Relaxed structures from a DFT study of these cases:
- GeCl4 adsorbed on methylated amorphous SiO2 (a model of SiOCH), with 2.8 Si-CH3 and 1.4 OH per nm²
- the reaction O-H* + GeCl4 → O-GeCl3* + HCl on methylated amorphous SiO2 (a model of SiOCH), with 2.8 Si-CH3 and 1.4 OH per nm²

They can include metastable forms and reference structures, such as a clean host or a free molecule. Learned potentials proposed many of the starting structures, and made any amorphous part.

A slab (C4Cl4GeH20O56Si29), relaxed in r2SCAN+rVV10 with the first 34 atoms held:
114
Lattice="12.0481 0 0 -0.1842 12.0409 0 0 0 30" pbc="T T F"
H 6.495 8.504 6
H 1.397 2.37 6.221
H 5.891 4.253 6.189
H 11.44 11.547 6.236
O 0.269 11.59 6.618
O 0.771 2.226 6.933
O 8.161 3.645 7.092
H 10.634 4.226 7.212
Si 6.606 3.958 7.436
Si 6.571 8.685 7.449
Si 0.771 0.764 7.654
O 7.192 10.182 7.744
H 2.94 4.14 7.884
Si 9.444 3.98 8.027
O 5.941 2.668 8.148
O 7.549 7.546 8.092
O 5.076 8.57 8.086
O 2.237 0.405 8.21
O 6.488 5.182 8.481
O 9.145 0.083 8.704
O 11.695 0.874 8.784
O 9.067 5.368 8.81
O 3.884 10.753 8.875
O 9.703 2.679 8.951
Si 7.654 6.183 8.968
Si 7.948 10.878 9
Si 3.326 0.06 9.346
Si 10.2 1.178 9.301
Si 4.285 9.267 9.312
O 8.806 9.659 9.647
O 2.968 8.441 9.835
O 6.863 11.426 10.101
O 5.329 9.28 10.562
O 2.308 11.819 10.685
Si 3.016 4.301 9.33
O 3.019 5.895 9.467
O 4.474 1.162 9.662
Si 5.366 2.514 9.669
O 4.381 3.742 9.991
O 1.797 3.608 10.148
O 7.305 6.465 10.515
Si 2.851 7.023 10.58
O 6.536 2.626 10.809
O 10.323 1.086 10.904
Si 9.202 9.482 11.213
O 1.408 6.788 11.287
O 11.726 3.257 11.543
O 10.68 10.028 11.477
O 4.136 7.034 11.585
Si 1.297 3.317 11.662
O 9.018 7.968 11.72
Si 7.092 11.469 11.715
Si 10.465 2.331 11.929
O 9.04 3.157 11.87
Si 4.969 8.403 11.919
Si 7.578 2.414 12.036
Si 7.673 7.092 11.951
Si 2.004 0.295 12.131
O 7.934 0.848 12.067
O 8.176 10.353 12.096
O 1.972 1.931 12.202
O 0.31 11.842 12.328
O 6.41 7.966 12.518
O 1.682 4.571 12.647
O 5.863 11.273 12.744
Si 1.154 6.12 12.75
Si 11.437 10.609 12.78
O 3.981 9.253 12.868
O 7.997 5.958 13.03
O 11.692 6.128 13.35
O 0.286 9.363 13.277
O 2.731 11.614 13.26
O 10.755 1.817 13.42
O 7.07 2.764 13.537
H 9.219 3.892 13.75
O 1.925 7.167 13.74
O 10.401 11.239 13.875
Si 3.353 10.282 13.958
Si 1.135 8.48 14.341
Si 5.961 11.254 14.41
Si 10.315 0.688 14.496
O 9.166 4.283 14.632
Si 8.494 5.775 14.572
H 7.054 9.123 14.711
H 8.274 10.387 14.721
O 6.221 0.736 14.932
O 8.777 1.03 14.85
Si 7.371 1.875 14.91
Si 11.291 6.493 14.926
O 9.7 6.817 14.943
O 2.272 9.488 14.879
O 4.527 10.723 14.949
C 7.269 10.137 15.051
Cl 2.412 2.413 15.389
H 6.219 5.48 15.427
O 0.049 7.865 15.37
H 11.461 4.176 15.718
C 7.093 6.059 15.725
H 6.819 7.116 15.702
O 11.245 0.756 15.819
H 0.863 5.114 16.115
C 11.821 5.146 16.059
H 7.241 10.148 16.143
H 11.106 1.471 16.446
C 7.228 2.786 16.494
H 6.317 3.385 16.53
H 8.082 3.424 16.698
H 7.346 5.807 16.755
H 11.447 5.321 17.071
Ge 2.312 1.626 17.345
H 7.15 2.033 17.282
Cl 2.038 11.568 17.319
Cl 0.594 2.407 18.341
Cl 4.017 2.257 18.437

A slab (C4Cl4GeH20O56Si29), relaxed in r2SCAN+rVV10 with the first 34 atoms held:
114
Lattice="12.0481 0 0 -0.1842 12.0409 0 0 0 30" pbc="T T F"
H 6.495 8.504 6
H 1.397 2.37 6.221
H 5.891 4.253 6.189
H 11.44 11.547 6.236
O 0.269 11.59 6.618
O 0.771 2.226 6.933
O 8.161 3.645 7.092
H 10.634 4.226 7.212
Si 6.606 3.958 7.436
Si 6.571 8.685 7.449
Si 0.771 0.764 7.654
O 7.192 10.182 7.744
H 2.94 4.14 7.884
Si 9.444 3.98 8.027
O 5.941 2.668 8.148
O 7.549 7.546 8.092
O 5.076 8.57 8.086
O 2.237 0.405 8.21
O 6.488 5.182 8.481
O 9.145 0.083 8.704
O 11.695 0.874 8.784
O 9.067 5.368 8.81
O 3.884 10.753 8.875
O 9.703 2.679 8.951
Si 7.654 6.183 8.968
Si 7.948 10.878 9
Si 3.326 0.06 9.346
Si 10.2 1.178 9.301
Si 4.285 9.267 9.312
O 8.806 9.659 9.647
O 2.968 8.441 9.835
O 6.863 11.426 10.101
O 5.329 9.28 10.562
O 2.308 11.819 10.685
Si 3.015 4.299 9.33
O 3.017 5.894 9.468
O 4.474 1.163 9.663
Si 5.367 2.515 9.67
O 4.381 3.743 9.991
O 1.799 3.602 10.149
O 7.303 6.467 10.514
Si 2.851 7.023 10.58
O 6.538 2.633 10.808
O 10.324 1.084 10.903
Si 9.198 9.484 11.214
O 1.408 6.786 11.287
O 11.727 3.253 11.545
O 10.676 10.032 11.482
O 4.134 7.034 11.585
Si 1.298 3.313 11.664
O 9.017 7.97 11.72
Si 7.09 11.472 11.716
Si 10.468 2.324 11.933
O 9.044 3.153 11.878
Si 7.673 7.092 11.95
Si 4.97 8.402 11.919
Si 7.578 2.416 12.037
Si 2.005 0.295 12.13
O 7.934 0.851 12.054
O 8.173 10.355 12.099
O 1.973 1.929 12.209
O 0.312 11.838 12.326
O 6.41 7.967 12.518
O 1.686 4.568 12.645
Si 1.155 6.115 12.75
Si 11.443 10.603 12.78
O 5.863 11.283 12.75
O 3.984 9.255 12.869
O 7.998 5.958 13.026
O 11.693 6.127 13.347
O 0.299 9.357 13.265
O 2.726 11.614 13.265
O 10.768 1.801 13.418
O 7.064 2.761 13.536
H 9.225 3.896 13.72
O 1.933 7.158 13.74
O 10.434 11.228 13.905
Si 3.354 10.281 13.958
Si 1.139 8.47 14.334
Si 5.959 11.262 14.417
Si 10.314 0.69 14.506
O 9.185 4.282 14.606
Si 8.501 5.767 14.565
H 7.054 9.127 14.687
O 8.763 1.002 14.802
H 8.268 10.396 14.75
O 6.215 0.742 14.946
Si 7.379 1.871 14.907
Si 11.293 6.485 14.927
O 9.703 6.813 14.944
O 2.271 9.482 14.877
O 4.522 10.73 14.953
C 7.259 10.134 15.055
Cl 2.957 2.658 15.428
H 6.242 5.415 15.434
O 0.05 7.864 15.364
C 7.094 6.035 15.714
H 6.781 7.08 15.657
H 11.45 4.171 15.764
O 11.118 0.894 15.891
H 11.88 0.342 16.086
H 0.881 5.1 16.071
C 11.837 5.145 16.059
H 7.21 10.118 16.146
C 7.294 2.778 16.496
H 6.374 3.355 16.587
H 8.149 3.427 16.655
H 7.355 5.824 16.752
Cl 1.788 11.757 16.955
H 11.512 5.351 17.082
Ge 2.636 1.709 17.287
H 7.282 2.018 17.281
Cl 4.429 1.626 18.403
Cl 1.171 2.749 18.397

A slab (C4Cl4GeH20O56Si29), relaxed in r2SCAN+rVV10 with the first 34 atoms held:
114
Lattice="12.0481 0 0 -0.1842 12.0409 0 0 0 30" pbc="T T F"
H 6.495 8.504 6
H 1.397 2.37 6.221
H 5.891 4.253 6.189
H 11.44 11.547 6.236
O 0.269 11.59 6.618
O 0.771 2.226 6.933
O 8.161 3.645 7.092
H 10.634 4.226 7.212
Si 6.606 3.958 7.436
Si 6.571 8.685 7.449
Si 0.771 0.764 7.654
O 7.192 10.182 7.744
H 2.94 4.14 7.884
Si 9.444 3.98 8.027
O 5.941 2.668 8.148
O 7.549 7.546 8.092
O 5.076 8.57 8.086
O 2.237 0.405 8.21
O 6.488 5.182 8.481
O 9.145 0.083 8.704
O 11.695 0.874 8.784
O 9.067 5.368 8.81
O 3.884 10.753 8.875
O 9.703 2.679 8.951
Si 7.654 6.183 8.968
Si 7.948 10.878 9
Si 3.326 0.06 9.346
Si 10.2 1.178 9.301
Si 4.285 9.267 9.312
O 8.806 9.659 9.647
O 2.968 8.441 9.835
O 6.863 11.426 10.101
O 5.329 9.28 10.562
O 2.308 11.819 10.685
Si 3.016 4.299 9.331
O 3.012 5.893 9.471
O 4.472 1.164 9.663
Si 5.367 2.515 9.67
O 4.384 3.745 9.99
O 1.803 3.597 10.15
O 7.307 6.465 10.516
Si 2.849 7.024 10.583
O 6.537 2.63 10.81
O 10.327 1.087 10.903
Si 9.2 9.483 11.214
O 1.408 6.791 11.294
O 11.728 3.259 11.543
O 10.677 10.033 11.483
O 4.135 7.035 11.585
Si 1.299 3.317 11.665
O 9.02 7.969 11.719
Si 7.09 11.47 11.716
Si 10.469 2.33 11.93
O 9.044 3.154 11.873
Si 4.97 8.403 11.92
Si 7.579 2.413 12.038
Si 7.675 7.092 11.952
Si 2.004 0.291 12.128
O 7.936 0.849 12.056
O 8.172 10.352 12.097
O 1.965 1.927 12.213
O 0.314 11.834 12.336
O 6.41 7.967 12.517
O 1.689 4.573 12.644
O 5.862 11.279 12.748
Si 1.16 6.121 12.758
Si 11.433 10.605 12.789
O 3.982 9.251 12.875
O 8.002 5.964 13.035
O 0.276 9.354 13.286
O 2.733 11.613 13.256
O 10.768 1.81 13.417
O 11.7 6.123 13.361
O 7.074 2.76 13.539
H 9.218 3.893 13.726
O 1.933 7.171 13.746
O 10.415 11.243 13.894
Si 3.352 10.281 13.96
Si 1.133 8.478 14.35
Si 5.956 11.263 14.416
Si 10.309 0.701 14.506
O 9.18 4.277 14.612
Si 8.504 5.766 14.574
H 8.26 10.37 14.701
O 8.758 0.988 14.819
H 7.02 9.124 14.75
O 6.207 0.746 14.936
Si 7.378 1.867 14.911
Si 11.301 6.478 14.941
O 2.26 9.503 14.883
O 9.71 6.803 14.96
O 4.521 10.73 14.954
C 7.26 10.143 15.058
Cl 2.33 2.115 15.337
H 6.229 5.454 15.423
O 0.058 7.853 15.384
C 7.1 6.035 15.728
H 6.822 7.091 15.714
H 11.455 4.16 15.763
H 0.018 0.937 15.88
O 11.106 0.906 15.897
H 0.891 5.089 16.07
C 11.846 5.13 16.067
H 7.258 10.18 16.15
C 7.282 2.772 16.501
H 6.386 3.388 16.57
H 8.157 3.388 16.684
H 7.353 5.773 16.756
H 11.526 5.328 17.092
H 7.218 2.014 17.285
Ge 2.836 2.498 17.361
Cl 3.684 4.436 17.485
Cl 4.223 1.056 18.027
Cl 1.08 2.401 18.531

A slab (C4Cl4GeH20O56Si29), relaxed in r2SCAN+rVV10 with the first 34 atoms held:
114
Lattice="12.0481 0 0 -0.1842 12.0409 0 0 0 30" pbc="T T F"
H 6.495 8.504 6
H 1.397 2.37 6.221
H 5.891 4.253 6.189
H 11.44 11.547 6.236
O 0.269 11.59 6.618
O 0.771 2.226 6.933
O 8.161 3.645 7.092
H 10.634 4.226 7.212
Si 6.606 3.958 7.436
Si 6.571 8.685 7.449
Si 0.771 0.764 7.654
O 7.192 10.182 7.744
H 2.94 4.14 7.884
Si 9.444 3.98 8.027
O 5.941 2.668 8.148
O 7.549 7.546 8.092
O 5.076 8.57 8.086
O 2.237 0.405 8.21
O 6.488 5.182 8.481
O 9.145 0.083 8.704
O 11.695 0.874 8.784
O 9.067 5.368 8.81
O 3.884 10.753 8.875
O 9.703 2.679 8.951
Si 7.654 6.183 8.968
Si 7.948 10.878 9
Si 3.326 0.06 9.346
Si 10.2 1.178 9.301
Si 4.285 9.267 9.312
O 8.806 9.659 9.647
O 2.968 8.441 9.835
O 6.863 11.426 10.101
O 5.329 9.28 10.562
O 2.308 11.819 10.685
Si 3.016 4.3 9.33
O 3.02 5.894 9.468
O 4.474 1.163 9.663
Si 5.367 2.514 9.67
O 4.381 3.743 9.991
O 1.798 3.605 10.147
O 7.304 6.466 10.514
Si 2.851 7.023 10.58
O 6.538 2.633 10.808
O 10.324 1.084 10.903
Si 9.198 9.483 11.214
O 1.409 6.785 11.288
O 11.727 3.255 11.542
O 10.676 10.03 11.481
O 4.134 7.036 11.587
Si 1.297 3.314 11.662
O 9.018 7.97 11.72
Si 7.09 11.472 11.716
Si 10.469 2.326 11.931
O 9.045 3.154 11.875
Si 4.971 8.403 11.92
Si 7.579 2.417 12.036
Si 7.674 7.092 11.951
Si 2.003 0.295 12.13
O 7.934 0.852 12.055
O 8.174 10.356 12.099
O 1.972 1.929 12.205
O 0.31 11.839 12.324
O 6.41 7.967 12.517
O 1.687 4.567 12.646
O 5.862 11.284 12.75
Si 1.157 6.114 12.751
Si 11.443 10.602 12.779
O 3.987 9.256 12.873
O 7.999 5.96 13.029
O 0.298 9.356 13.266
O 2.724 11.613 13.263
O 10.768 1.805 13.417
O 11.696 6.126 13.351
O 7.068 2.764 13.536
H 9.23 3.898 13.724
O 1.934 7.16 13.739
O 10.431 11.227 13.903
Si 3.353 10.282 13.959
Si 1.14 8.471 14.335
Si 5.957 11.265 14.417
Si 10.318 0.69 14.502
O 9.184 4.283 14.61
Si 8.503 5.769 14.568
H 7.048 9.128 14.69
H 8.264 10.394 14.748
O 8.769 1.005 14.807
O 6.219 0.745 14.943
Si 7.383 1.873 14.906
Si 11.295 6.485 14.93
O 9.705 6.815 14.946
O 2.273 9.482 14.877
O 4.519 10.739 14.954
C 7.255 10.134 15.055
Cl 2.725 2.51 15.401
H 6.235 5.444 15.429
O 0.053 7.864 15.366
C 7.101 6.04 15.722
H 6.81 7.092 15.689
H 11.451 4.172 15.772
O 11.148 0.892 15.874
H 11.822 0.252 16.116
H 0.882 5.101 16.08
C 11.838 5.147 16.066
H 7.208 10.12 16.147
C 7.293 2.779 16.495
H 6.375 3.36 16.579
H 8.15 3.424 16.66
H 7.359 5.8 16.753
H 11.511 5.356 17.087
Cl 1.699 11.657 17.102
Ge 2.52 1.635 17.31
H 7.271 2.019 17.28
Cl 4.375 1.631 18.323
Cl 1.101 2.698 18.458

A slab (C4Cl4GeH20O56Si29), relaxed in r2SCAN+rVV10 with the first 34 atoms held:
114
Lattice="12.0481 0 0 -0.1842 12.0409 0 0 0 30" pbc="T T F"
H 6.495 8.504 6
H 1.397 2.37 6.221
H 5.891 4.253 6.189
H 11.44 11.547 6.236
O 0.269 11.59 6.618
O 0.771 2.226 6.933
O 8.161 3.645 7.092
H 10.634 4.226 7.212
Si 6.606 3.958 7.436
Si 6.571 8.685 7.449
Si 0.771 0.764 7.654
O 7.192 10.182 7.744
H 2.94 4.14 7.884
Si 9.444 3.98 8.027
O 5.941 2.668 8.148
O 7.549 7.546 8.092
O 5.076 8.57 8.086
O 2.237 0.405 8.21
O 6.488 5.182 8.481
O 9.145 0.083 8.704
O 11.695 0.874 8.784
O 9.067 5.368 8.81
O 3.884 10.753 8.875
O 9.703 2.679 8.951
Si 7.654 6.183 8.968
Si 7.948 10.878 9
Si 3.326 0.06 9.346
Si 10.2 1.178 9.301
Si 4.285 9.267 9.312
O 8.806 9.659 9.647
O 2.968 8.441 9.835
O 6.863 11.426 10.101
O 5.329 9.28 10.562
O 2.308 11.819 10.685
Si 3.016 4.3 9.33
O 3.015 5.894 9.471
O 4.473 1.163 9.662
Si 5.367 2.514 9.67
O 4.383 3.743 9.991
O 1.799 3.601 10.145
O 7.306 6.462 10.517
Si 2.85 7.025 10.582
O 6.535 2.623 10.812
O 10.324 1.087 10.904
Si 9.203 9.479 11.211
O 1.408 6.795 11.29
O 11.723 3.262 11.537
O 10.684 10.021 11.472
O 4.135 7.035 11.586
Si 1.294 3.319 11.659
O 9.019 7.966 11.719
Si 7.094 11.466 11.715
Si 10.465 2.334 11.926
O 9.039 3.156 11.868
Si 4.969 8.404 11.921
Si 7.579 2.411 12.038
Si 7.674 7.09 11.953
Si 2.001 0.292 12.13
O 7.936 0.846 12.068
O 8.177 10.35 12.094
O 1.963 1.93 12.204
O 0.31 11.834 12.33
O 6.41 7.964 12.517
O 1.681 4.575 12.641
O 5.864 11.268 12.744
Si 1.156 6.125 12.753
Si 11.433 10.603 12.779
O 3.981 9.253 12.873
O 8.002 5.961 13.036
O 0.278 9.357 13.285
O 2.734 11.616 13.256
O 10.761 1.822 13.417
O 11.694 6.13 13.353
O 7.08 2.761 13.542
O 1.927 7.171 13.745
H 9.215 3.886 13.751
O 10.386 11.234 13.862
Si 3.353 10.285 13.96
Si 1.135 8.483 14.35
Si 5.964 11.25 14.41
Si 10.33 0.685 14.491
O 9.171 4.278 14.633
Si 8.498 5.771 14.578
H 7.054 9.115 14.707
H 8.273 10.38 14.721
O 6.237 0.731 14.93
O 8.796 1.032 14.858
Si 7.387 1.87 14.913
Si 11.298 6.489 14.932
O 2.265 9.501 14.883
O 9.706 6.807 14.959
C 7.268 10.129 15.049
O 4.527 10.728 14.95
Cl 2.537 2.421 15.224
H 6.222 5.466 15.43
O 0.054 7.86 15.38
H 11.486 4.166 15.698
C 7.093 6.05 15.728
H 6.814 7.106 15.7
O 11.289 0.723 15.79
C 11.847 5.132 16.049
H 0.892 5.112 16.08
H 7.24 10.137 16.141
H 11.339 1.516 16.328
C 7.23 2.78 16.497
H 6.327 3.391 16.523
H 8.087 3.411 16.713
H 7.345 5.803 16.759
H 11.491 5.292 17.069
H 7.135 2.029 17.285
Ge 2.83 2.445 17.309
Cl 4.046 0.829 17.902
Cl 3.741 4.281 17.858
Cl 0.955 2.314 18.307

A slab (C4Cl4GeH20O56Si29), relaxed in r2SCAN+rVV10 with the first 34 atoms held:
114
Lattice="12.0481 0 0 -0.1842 12.0409 0 0 0 30" pbc="T T F"
H 6.495 8.504 6
H 1.397 2.37 6.221
H 5.891 4.253 6.189
H 11.44 11.547 6.236
O 0.269 11.59 6.618
O 0.771 2.226 6.933
O 8.161 3.645 7.092
H 10.634 4.226 7.212
Si 6.606 3.958 7.436
Si 6.571 8.685 7.449
Si 0.771 0.764 7.654
O 7.192 10.182 7.744
H 2.94 4.14 7.884
Si 9.444 3.98 8.027
O 5.941 2.668 8.148
O 7.549 7.546 8.092
O 5.076 8.57 8.086
O 2.237 0.405 8.21
O 6.488 5.182 8.481
O 9.145 0.083 8.704
O 11.695 0.874 8.784
O 9.067 5.368 8.81
O 3.884 10.753 8.875
O 9.703 2.679 8.951
Si 7.654 6.183 8.968
Si 7.948 10.878 9
Si 3.326 0.06 9.346
Si 10.2 1.178 9.301
Si 4.285 9.267 9.312
O 8.806 9.659 9.647
O 2.968 8.441 9.835
O 6.863 11.426 10.101
O 5.329 9.28 10.562
O 2.308 11.819 10.685
Si 3.012 4.296 9.331
O 3.008 5.891 9.469
O 4.473 1.163 9.663
Si 5.367 2.515 9.67
O 4.381 3.744 9.99
O 1.799 3.594 10.15
O 7.309 6.461 10.518
Si 2.848 7.023 10.58
O 6.538 2.63 10.808
O 10.326 1.085 10.903
Si 9.197 9.483 11.214
O 1.407 6.793 11.292
O 10.675 10.03 11.486
O 11.727 3.255 11.551
O 4.135 7.031 11.581
Si 1.298 3.312 11.667
O 9.017 7.97 11.72
Si 7.09 11.472 11.714
Si 10.467 2.326 11.935
O 9.044 3.154 11.875
Si 4.97 8.399 11.916
Si 7.579 2.416 12.037
Si 7.675 7.091 11.953
Si 2.003 0.292 12.131
O 7.934 0.85 12.059
O 8.171 10.354 12.099
O 1.965 1.925 12.214
O 0.314 11.825 12.336
O 6.409 7.964 12.516
O 1.691 4.571 12.64
O 5.854 11.28 12.737
Si 1.163 6.117 12.754
Si 11.436 10.597 12.79
O 3.981 9.25 12.865
O 8.004 5.968 13.041
O 0.275 9.344 13.289
O 2.732 11.615 13.26
O 10.76 1.801 13.421
O 11.706 6.125 13.364
O 7.07 2.765 13.536
H 9.213 3.895 13.743
O 1.941 7.164 13.741
O 10.42 11.226 13.907
Si 3.355 10.28 13.951
Si 1.143 8.469 14.345
Si 5.952 11.263 14.403
Si 10.313 0.689 14.511
O 9.17 4.283 14.628
Si 8.508 5.778 14.581
H 7.036 9.124 14.685
H 8.258 10.39 14.734
O 8.765 1.011 14.821
O 6.216 0.741 14.927
Si 7.376 1.872 14.908
Si 11.31 6.473 14.945
O 2.271 9.493 14.872
O 4.522 10.726 14.947
O 9.722 6.811 14.957
C 7.248 10.134 15.041
O 0.077 7.847 15.392
H 6.232 5.508 15.45
H 11.458 4.151 15.744
C 7.118 6.071 15.745
H 6.861 7.132 15.735
O 11.149 0.893 15.878
H 11.802 0.24 16.141
H 0.88 5.077 16.11
C 11.836 5.118 16.07
H 7.191 10.135 16.132
C 7.246 2.777 16.496
H 6.349 3.396 16.534
H 8.117 3.391 16.704
H 7.378 5.805 16.77
H 11.479 5.303 17.086
Cl 9.786 9.539 17.216
H 7.156 2.02 17.279
Cl 0.949 10.775 17.532
Ge 11.462 9.656 18.488
Cl 0.149 7.728 18.947
Cl 10.925 10.639 20.283

A slab (C4Cl3GeH19O56Si29), relaxed in r2SCAN+rVV10 with the first 34 atoms held:
112
Lattice="12.0481 0 0 -0.1842 12.0409 0 0 0 30" pbc="T T F"
H 6.495 8.504 6
H 1.397 2.37 6.221
H 5.891 4.253 6.189
H 11.44 11.547 6.236
O 0.269 11.59 6.618
O 0.771 2.226 6.933
O 8.161 3.645 7.092
H 10.634 4.226 7.212
Si 6.606 3.958 7.436
Si 6.571 8.685 7.449
Si 0.771 0.764 7.654
O 7.192 10.182 7.744
H 2.94 4.14 7.884
Si 9.444 3.98 8.027
O 5.941 2.668 8.148
O 7.549 7.546 8.092
O 5.076 8.57 8.086
O 2.237 0.405 8.21
O 6.488 5.182 8.481
O 9.145 0.083 8.704
O 11.695 0.874 8.784
O 9.067 5.368 8.81
O 3.884 10.753 8.875
O 9.703 2.679 8.951
Si 7.654 6.183 8.968
Si 7.948 10.878 9
Si 3.326 0.06 9.346
Si 10.2 1.178 9.301
Si 4.285 9.267 9.312
O 8.806 9.659 9.647
O 2.968 8.441 9.835
O 6.863 11.426 10.101
O 5.329 9.28 10.562
O 2.308 11.819 10.685
Si 3.016 4.299 9.33
O 3.009 5.893 9.47
O 4.472 1.165 9.661
Si 5.366 2.515 9.67
O 4.386 3.748 9.989
O 1.805 3.593 10.147
O 7.307 6.461 10.517
Si 2.847 7.024 10.582
O 6.535 2.624 10.811
O 10.327 1.091 10.903
Si 9.199 9.481 11.214
O 1.405 6.793 11.292
O 11.727 3.271 11.531
O 10.675 10.029 11.488
O 4.133 7.033 11.584
Si 1.3 3.316 11.663
O 9.017 7.967 11.719
Si 7.092 11.469 11.715
Si 10.468 2.345 11.915
O 9.038 3.16 11.868
Si 4.968 8.401 11.918
Si 7.577 2.411 12.037
Si 7.674 7.089 11.953
Si 2.003 0.292 12.133
O 7.941 0.847 12.059
O 8.173 10.351 12.098
O 1.959 1.926 12.212
O 0.313 11.828 12.333
O 6.408 7.962 12.515
O 1.69 4.573 12.639
O 5.862 11.279 12.744
Si 1.158 6.119 12.755
Si 11.437 10.6 12.791
O 3.98 9.252 12.868
O 8.003 5.963 13.037
O 0.269 9.35 13.3
O 2.731 11.613 13.261
O 10.769 1.826 13.404
O 11.7 6.116 13.364
O 7.071 2.753 13.54
H 9.211 3.894 13.734
O 1.932 7.168 13.741
O 10.409 11.243 13.895
Si 3.353 10.279 13.959
Si 1.136 8.471 14.356
Si 5.962 11.245 14.411
Si 10.314 0.71 14.471
O 9.164 4.273 14.622
Si 8.502 5.77 14.579
H 7.067 9.113 14.631
O 8.778 1.01 14.829
H 8.273 10.385 14.771
O 6.231 0.723 14.94
Si 7.376 1.865 14.913
Si 11.304 6.469 14.945
O 2.271 9.488 14.881
O 4.527 10.719 14.95
O 9.714 6.801 14.96
C 7.258 10.107 15.039
H 6.231 5.464 15.439
O 0.066 7.84 15.391
C 7.102 6.052 15.732
H 6.821 7.106 15.701
O 11.249 0.945 15.779
H 11.404 4.158 15.785
H 0.874 5.032 16.065
C 11.832 5.117 16.073
H 7.181 10.053 16.127
C 7.253 2.765 16.503
H 6.339 3.356 16.559
H 8.108 3.407 16.698
H 7.359 5.809 16.763
H 11.531 5.337 17.1
H 7.199 2.005 17.286
Ge 11.349 0.309 17.385
Cl 0.638 10.891 17.444
Cl 9.309 11.491 17.953
Cl 11.814 1.923 18.666

A slab (C4Cl3GeH19O56Si29), relaxed in r2SCAN+rVV10 with the first 34 atoms held:
112
Lattice="12.0481 0 0 -0.1842 12.0409 0 0 0 30" pbc="T T F"
H 6.495 8.504 6
H 1.397 2.37 6.221
H 5.891 4.253 6.189
H 11.44 11.547 6.236
O 0.269 11.59 6.618
O 0.771 2.226 6.933
O 8.161 3.645 7.092
H 10.634 4.226 7.212
Si 6.606 3.958 7.436
Si 6.571 8.685 7.449
Si 0.771 0.764 7.654
O 7.192 10.182 7.744
H 2.94 4.14 7.884
Si 9.444 3.98 8.027
O 5.941 2.668 8.148
O 7.549 7.546 8.092
O 5.076 8.57 8.086
O 2.237 0.405 8.21
O 6.488 5.182 8.481
O 9.145 0.083 8.704
O 11.695 0.874 8.784
O 9.067 5.368 8.81
O 3.884 10.753 8.875
O 9.703 2.679 8.951
Si 7.654 6.183 8.968
Si 7.948 10.878 9
Si 3.326 0.06 9.346
Si 10.2 1.178 9.301
Si 4.285 9.267 9.312
O 8.806 9.659 9.647
O 2.968 8.441 9.835
O 6.863 11.426 10.101
O 5.329 9.28 10.562
O 2.308 11.819 10.685
Si 3.013 4.296 9.33
O 3.008 5.891 9.464
O 4.472 1.164 9.661
Si 5.364 2.516 9.667
O 4.382 3.747 9.989
O 1.803 3.589 10.147
O 7.312 6.462 10.517
Si 2.85 7.022 10.577
O 6.536 2.632 10.801
O 10.327 1.091 10.904
Si 9.199 9.488 11.217
O 1.408 6.788 11.286
O 11.731 3.264 11.543
O 10.669 10.048 11.51
O 4.139 7.027 11.576
Si 1.305 3.31 11.666
O 9.022 7.973 11.719
Si 7.087 11.472 11.715
Si 10.465 2.343 11.92
O 9.037 3.161 11.865
Si 4.972 8.395 11.916
Si 7.574 2.418 12.029
Si 7.681 7.092 11.953
Si 2.012 0.287 12.137
O 7.932 0.853 12.054
O 8.17 10.356 12.1
O 1.966 1.922 12.216
O 0.324 11.822 12.36
O 6.413 7.962 12.515
O 1.701 4.569 12.637
Si 1.165 6.114 12.749
O 5.858 11.276 12.744
Si 11.433 10.606 12.818
O 3.984 9.235 12.874
O 8.013 5.968 13.038
O 2.754 11.601 13.246
O 0.242 9.341 13.331
O 10.752 1.827 13.411
O 11.707 6.104 13.357
O 7.054 2.768 13.524
H 9.199 3.887 13.731
O 1.936 7.17 13.73
O 10.427 11.262 13.938
Si 3.357 10.267 13.959
Si 1.134 8.46 14.364
Si 5.955 11.258 14.411
Si 10.286 0.727 14.495
O 9.154 4.263 14.62
Si 8.507 5.766 14.579
H 7.051 9.133 14.721
H 8.273 10.396 14.722
O 8.735 1.008 14.804
O 6.189 0.744 14.923
Si 7.346 1.877 14.898
Si 11.317 6.436 14.943
O 2.265 9.487 14.879
O 9.729 6.782 14.968
O 4.53 10.707 14.953
C 7.269 10.149 15.055
H 6.228 5.492 15.436
O 0.087 7.797 15.404
H 11.414 4.111 15.736
C 7.11 6.06 15.733
H 6.849 7.12 15.716
O 11.1 1.019 15.861
H 0.883 4.98 16.042
C 11.841 5.063 16.048
H 7.243 10.164 16.147
Cl 2.176 0.896 16.195
C 7.223 2.777 16.489
H 6.32 3.386 16.535
H 8.088 3.4 16.692
H 7.364 5.8 16.761
Ge 0.256 0.456 16.962
H 11.535 5.259 17.078
H 7.144 2.018 17.271
Cl -0.156 10.418 17.255
Cl 11.998 1.503 18.772
